Relaxed surfaces of MgNiGe2O6 (C2/c)

Miller indices refer to the conventional cell with roughly a = 9.7 Å, b = 9.0 Å, c = 5.2 Å, beta = 101.1°. A slab's termination, or an adsorbate's site, needn't be the most stable one. Unless it was free, the lattice is the bulk crystal's, which may come from another functional.

A (110) slab (8 Ge, 4 Mg, 4 Ni and 24 O atoms, net moment 8 μB), relaxed in r2SCAN:
40
Lattice="5.1474 0 0 0.889 6.4738 0 0 0 26.9119" pbc="T T F"
O 3.607 3.879 7.162
O 2.157 0.323 7.786
Ni 2.935 2.221 7.767
Ge 3.731 5.244 8.177
O 1.224 2.736 8.486
O 5.463 5.515 8.723
Mg 0.525 0.911 8.884
O 3.922 1.788 9.414
Ge 1.167 4.121 9.516
O 2.845 4.769 9.737
O 1.459 0.932 10.73
Ge 3.146 1.52 10.926
O 5.562 3.837 11.036
O 4.029 0.104 11.594
Mg 3.859 4.659 11.681
O 3.052 2.797 12.107
Ge 0.562 0.371 12.19
O 2.203 5.371 12.62
Ni 1.287 3.587 12.856
O 0.463 1.703 13.308
O 4.685 4.381 13.604
Ni 3.86 2.498 14.056
O 2.944 0.714 14.292
Ge 4.586 5.714 14.722
O 2.096 3.288 14.805
Mg 1.289 1.425 15.231
O 1.118 5.981 15.318
O 4.733 2.248 15.876
Ge 2.002 4.564 15.986
O 3.689 5.153 16.182
O 2.302 1.316 17.175
Ge 3.981 1.964 17.396
O 1.226 4.296 17.498
Mg 4.623 5.173 18.028
O 4.831 0.569 18.189
O 3.923 3.349 18.426
Ge 1.417 0.84 18.735
Ni 2.212 3.863 19.144
O 2.99 5.761 19.126
O 1.54 2.206 19.75

A (010) slab (12 Ge, 6 Mg, 6 Ni and 36 O atoms, net moment 12 μB), relaxed in r2SCAN:
60
Lattice="5.1474 0 0 1.778 9.4264 0 0 0 27.5395" pbc="T T F"
O 4.933 1.237 7.178
O 4.566 8.189 7.178
Mg 1.287 0 7.503
Ge 4.038 1.95 8.428
Ge 5.461 7.476 8.428
O 3.806 3.671 8.582
O 5.693 5.755 8.582
O 2.327 1.339 8.672
Ni 2.176 4.713 8.743
O 2.025 8.088 8.672
O 4.877 1.323 9.946
O 4.622 8.103 9.946
Ni 4.75 4.713 10.118
Ge 1.429 1.856 10.16
O 1.335 3.609 10.161
O 3.017 5.817 10.161
Ge 2.923 7.57 10.16
Mg 3.861 0 11.373
O 2.178 1.098 11.494
O 2.174 8.329 11.494
O 3.861 3.617 11.604
O 5.638 5.81 11.604
Mg 2.176 4.713 11.754
Ge 4.62 2.831 12.919
Ge 4.879 6.596 12.919
Ni 1.287 0 12.96
O 4.685 1.087 12.965
O 4.814 8.34 12.965
O 1.168 3.403 13.148
O 3.183 6.023 13.148
O 3.742 3.403 14.392
O 5.757 6.023 14.392
Ni 3.861 0 14.58
O 2.111 1.087 14.575
Ge 2.046 2.831 14.62
Ge 2.305 6.596 14.62
O 2.241 8.34 14.575
Mg 4.75 4.713 15.785
O 1.287 3.617 15.935
O 3.065 5.81 15.935
O 4.752 1.098 16.046
O 4.747 8.329 16.046
Mg 1.287 0 16.166
Ge 4.002 1.856 17.38
O 3.908 3.609 17.379
Ni 2.176 4.713 17.421
O 5.591 5.817 17.379
Ge 5.497 7.57 17.38
O 2.304 1.323 17.593
O 2.048 8.103 17.593
Ni 4.75 4.713 18.796
O 4.9 1.339 18.868
O 4.599 8.088 18.868
O 1.233 3.671 18.958
O 3.119 5.755 18.958
Ge 1.464 1.95 19.112
Ge 2.888 7.476 19.112
Mg 3.861 0 20.037
O 2.36 1.237 20.361
O 1.992 8.189 20.361

A (130) slab (16 Ge, 8 Mg, 8 Ni and 48 O atoms, net moment 16 μB), relaxed in r2SCAN:
80
Lattice="5.1474 0 0 -2.4804 14.8198 0 0 0 27.5953" pbc="T T F"
O 0.273 14.368 7.168
Mg 1.194 0.495 7.833
O 1.087 11.516 7.776
O -0.239 1.839 7.895
Ge 1.062 13.198 8.11
O 2.797 13.676 8.548
Ni 0.42 10.313 9.014
O 2.28 1.494 9.349
Ge 3.995 2.12 9.286
O -1.319 11.052 9.417
Ge -1.44 12.738 9.799
O 0.242 13.382 9.778
O -0.33 8.557 9.851
O 3.8 3.728 9.955
Ni 2.179 4.648 10.417
O 0.564 5.729 10.546
O 4.838 1.085 10.565
Mg 3.188 9.633 10.59
O 1.404 10.585 10.697
Ge 1.392 1.522 10.916
Ge 0.456 7.424 10.887
O 2.177 7.906 11.258
O -2.158 13.107 11.32
O 1.308 3.203 11.453
Mg 1.322 14.197 11.479
Ni -0.412 4.257 11.724
O 2.145 0.417 11.982
O 3.021 5.306 12.112
O -1.02 10.403 12.247
Ge 0.66 11.049 12.176
O -0.438 7.58 12.483
Ge 3.011 6.993 12.585
O 0.548 12.692 12.721
O 3.821 2.796 12.801
Ni -1.219 13.723 13.009
Mg 2.14 3.783 13.307
O 2.18 14.767 13.337
O 1.553 10.042 13.38
O 0.438 4.841 13.529
Ge 4.581 1.623 13.783
Ge 3.233 10.539 13.812
O 2.229 7.321 14.066
O 1.114 2.12 14.215
Mg 0.527 8.379 14.288
O -1.994 12.214 14.259
Ni 1.406 13.258 14.586
O -1.154 9.365 14.795
O -0.361 14.29 14.875
Ge -0.344 5.169 15.01
O 3.105 4.582 15.112
O 3.687 1.759 15.348
Ge 2.006 1.113 15.42
O -0.354 6.856 15.483
O 0.522 11.745 15.614
Ni 3.079 7.905 15.871
O 1.359 8.959 16.143
Mg -1.136 12.784 16.116
O 0.49 4.255 16.337
O 2.344 13.875 16.276
Ge 2.211 4.738 16.708
Ge 1.275 10.64 16.679
O 1.263 1.577 16.899
Mg 4.627 2.529 17.005
O 2.103 6.433 17.049
O 2.977 11.077 17.03
Ni 0.487 7.514 17.178
O -1.133 8.434 17.641
O 2.997 3.605 17.745
O -0.056 13.6 17.817
Ge 1.627 14.244 17.797
O 3.986 1.11 18.178
O 0.387 10.668 18.247
Ge -1.329 10.042 18.31
Ni 2.247 1.848 18.581
O 2.537 13.306 19.048
Ge -0.876 13.783 19.485
O 2.905 10.323 19.701
O 1.58 0.646 19.819
Mg 1.473 11.667 19.762
O -0.087 12.613 20.427

A (22-1) slab (16 Ge, 8 Mg, 8 Ni and 48 O atoms, net moment 16 μB), relaxed in r2SCAN with the first 34 atoms held:
80
Lattice="6.5345 0 0 -0.8941 11.3833 0 0 0 25.7111" pbc="T T F"
Mg 4.953 1.746 10.781
O 2.989 2.432 10.778
Ge 5.368 7.171 10.81
O 5.452 3.681 11.105
Ni 3.545 4.37 11.212
O 1.552 5.07 11.181
Ge 3.873 9.837 11.159
O 4.089 6.313 11.635
Ni 2.096 7.014 11.604
Ge 1.767 1.546 11.657
O 0.188 7.702 11.711
Ge 0.273 4.212 12.006
O 2.652 8.951 12.038
Mg 0.687 9.637 12.035
O 5.166 10.331 12.319
O 2.218 0.12 12.491
O 0.975 2.73 12.761
O 4.859 1.468 12.95
O 3.617 4.078 13.22
O -0.225 5.251 13.392
Mg 4.253 5.944 13.676
O 2.289 6.631 13.673
Ge 4.667 11.369 13.705
O 4.752 7.879 14
Ge 4.067 2.652 14.054
Ni 2.845 8.568 14.107
O 0.851 9.268 14.076
O 3.389 10.511 14.53
Ni 1.395 11.212 14.499
O 0.382 0.517 14.606
Ge 1.067 5.744 14.552
O 2.845 1.766 14.933
Mg 0.881 2.452 14.93
Ge -0.427 8.41 14.901
O 5.275 4.53 7.208
O 3.985 7.155 7.385
O 0.149 8.448 7.68
Mg 4.793 8.911 7.924
O 2.881 9.628 8.029
O 5.242 10.996 8.148
Ge 5.892 3.312 8.247
Ge 4.451 5.792 8.211
O 2.33 0.906 8.318
Ni 4.195 0.072 8.432
O 0.987 3.616 8.567
O 4.765 2.119 8.708
Ge 1.495 8.757 8.665
Ni 2.764 2.754 8.803
Ge 0.999 0.028 9.073
O 3.298 4.744 9.094
Mg 1.376 5.561 9.225
O 5.805 6.087 9.431
O 1.993 7.353 9.599
O 0.811 10.014 9.921
O 4.685 8.666 10.089
O 0.487 1.163 10.448
O 3.458 11.307 10.388
O 5.347 3.035 15.263
O 1.482 4.274 15.323
O 0.255 6.915 15.622
O 4.129 5.568 15.79
O 2.947 8.228 16.112
O 5.67 9.494 16.28
Mg 3.564 10.021 16.486
Ge 4.835 4.17 16.638
O 1.642 10.838 16.617
Ni 3.071 1.445 16.908
O 1.069 2.079 17.003
Ge 3.445 6.825 17.047
O 4.848 0.582 17.144
Ni 1.639 4.126 17.279
O 3.505 3.292 17.393
Ge -0.057 0.886 17.464
Ge 0.49 9.789 17.5
O -0.302 4.586 17.563
O 2.059 5.954 17.682
Mg 0.148 6.67 17.787
O 4.792 7.134 18.031
O 0.956 8.426 18.326
O -0.335 11.051 18.503
